Relaxed structures from a DFT study of CH3N(C)CH2CCH adsorbed on Ni(111)

They can include metastable forms and reference structures, such as a clean host or a free molecule. Learned potentials proposed many of the starting structures, and made any amorphous part.

A slab (C5H6NNi64, net moment 37.1 μB), relaxed in rev-vdW-DF2 with the first 32 atoms held:
76
Lattice="9.8909 0 0 -4.9455 8.5658 0 0 0 22.5" pbc="T T F"
Ni 0 0 6
Ni 2.473 0 6
Ni 4.946 0 6
Ni 7.418 0 6
Ni -1.236 2.141 6
Ni 1.236 2.141 6
Ni 3.709 2.141 6
Ni 6.182 2.141 6
Ni -2.473 4.283 6
Ni 0 4.283 6
Ni 2.473 4.283 6
Ni 4.946 4.283 6
Ni -3.709 6.424 6
Ni -1.236 6.424 6
Ni 1.236 6.424 6
Ni 3.709 6.424 6
Ni 0 1.428 8.019
Ni 2.473 1.428 8.019
Ni 4.946 1.428 8.019
Ni 7.418 1.428 8.019
Ni -1.236 3.569 8.019
Ni 1.236 3.569 8.019
Ni 3.709 3.569 8.019
Ni 6.182 3.569 8.019
Ni -2.473 5.71 8.019
Ni 0 5.71 8.019
Ni 2.473 5.71 8.019
Ni 4.946 5.71 8.019
Ni -3.709 7.852 8.019
Ni -1.236 7.852 8.019
Ni 1.236 7.852 8.019
Ni 3.709 7.852 8.019
Ni 1.242 0.721 10.032
Ni 3.715 0.721 10.032
Ni 6.196 0.699 10.044
Ni 8.653 0.698 10.044
Ni 0.017 2.844 10.044
Ni 4.941 2.842 10.044
Ni 7.425 2.844 10.031
Ni 2.479 2.864 10.015
Ni -1.235 4.995 10.021
Ni 1.226 5.004 10.017
Ni 3.731 5.003 10.018
Ni 6.192 4.993 10.022
Ni -2.467 7.146 10.024
Ni 0.008 7.134 10.047
Ni 2.478 7.121 10.044
Ni 4.951 7.132 10.048
Ni 0.044 0.02 12.03
Ni 4.921 0.021 12.026
Ni 6.199 2.119 12.031
Ni 8.658 2.12 12.03
Ni -0.054 4.275 12.005
Ni 5.018 4.273 12.006
Ni 7.428 4.263 12.03
Ni 2.484 4.361 12.014
Ni -3.666 6.418 12.03
Ni -1.262 6.421 12.028
Ni -2.463 8.549 12.024
Ni 1.247 2.15 12.126
Ni 3.716 2.15 12.127
Ni 1.136 6.425 12.125
Ni 3.828 6.425 12.127
Ni 2.483 8.524 12.114
C 2.481 3.005 13.255
C 2.474 5.665 13.481
C 2.483 7.067 13.453
H 2.486 7.663 14.382
N 2.475 3.419 14.531
C 2.465 4.865 14.774
H 2.473 1.482 15.285
H 1.564 5.121 15.364
H 3.352 5.129 15.383
C 2.454 2.51 15.665
H 1.539 2.661 16.262
H 3.333 2.678 16.308

A slab (C5H6NNi64, net moment 37.2 μB), relaxed in rev-vdW-DF2 with the first 32 atoms held:
76
Lattice="9.8909 0 0 -4.9455 8.5658 0 0 0 22.5" pbc="T T F"
Ni 0 0 6
Ni 2.473 0 6
Ni 4.946 0 6
Ni 7.418 0 6
Ni -1.236 2.141 6
Ni 1.236 2.141 6
Ni 3.709 2.141 6
Ni 6.182 2.141 6
Ni -2.473 4.283 6
Ni 0 4.283 6
Ni 2.473 4.283 6
Ni 4.946 4.283 6
Ni -3.709 6.424 6
Ni -1.236 6.424 6
Ni 1.236 6.424 6
Ni 3.709 6.424 6
Ni 0 1.428 8.019
Ni 2.473 1.428 8.019
Ni 4.946 1.428 8.019
Ni 7.418 1.428 8.019
Ni -1.236 3.569 8.019
Ni 1.236 3.569 8.019
Ni 3.709 3.569 8.019
Ni 6.182 3.569 8.019
Ni -2.473 5.71 8.019
Ni 0 5.71 8.019
Ni 2.473 5.71 8.019
Ni 4.946 5.71 8.019
Ni -3.709 7.852 8.019
Ni -1.236 7.852 8.019
Ni 1.236 7.852 8.019
Ni 3.709 7.852 8.019
Ni 1.244 0.719 10.032
Ni 3.717 0.7 10.034
Ni 6.18 0.699 10.036
Ni 8.663 0.717 10.024
Ni 2.479 2.849 10.027
Ni 4.95 2.846 10.028
Ni 0.01 2.872 10.036
Ni 7.429 2.853 10.026
Ni -1.234 5.002 10.037
Ni 1.252 5.003 10.033
Ni 3.71 4.989 10.032
Ni 6.183 4.994 10.026
Ni -2.464 7.128 10.047
Ni 0.002 7.124 10.038
Ni 2.478 7.128 10.042
Ni 4.951 7.138 10.024
Ni 2.45 -0.001 12.02
Ni 7.465 0.019 12.021
Ni 3.751 2.109 12.023
Ni 6.194 2.129 12.024
Ni 8.65 2.139 12.02
Ni 4.955 4.262 12.03
Ni 7.395 4.26 12.013
Ni 3.745 6.408 12.025
Ni 6.155 6.411 12.03
Ni -4.941 8.558 12.022
Ni 1.258 2.091 12.102
Ni 2.514 4.247 12.095
Ni 0.009 4.343 12.099
Ni -1.329 6.415 12.137
Ni 1.342 6.456 12.116
Ni 0.007 8.551 12.085
C 1.196 3.481 13.257
C -0.018 7.172 13.445
C 0.064 5.78 13.509
H 0.003 7.787 14.362
N 1.068 3.82 14.546
C 0.282 5.028 14.81
H 2.11 2.163 15.241
H -0.698 4.737 15.238
C 1.492 2.973 15.646
H 0.814 5.651 15.553
H 0.618 2.538 16.16
H 2.078 3.56 16.37
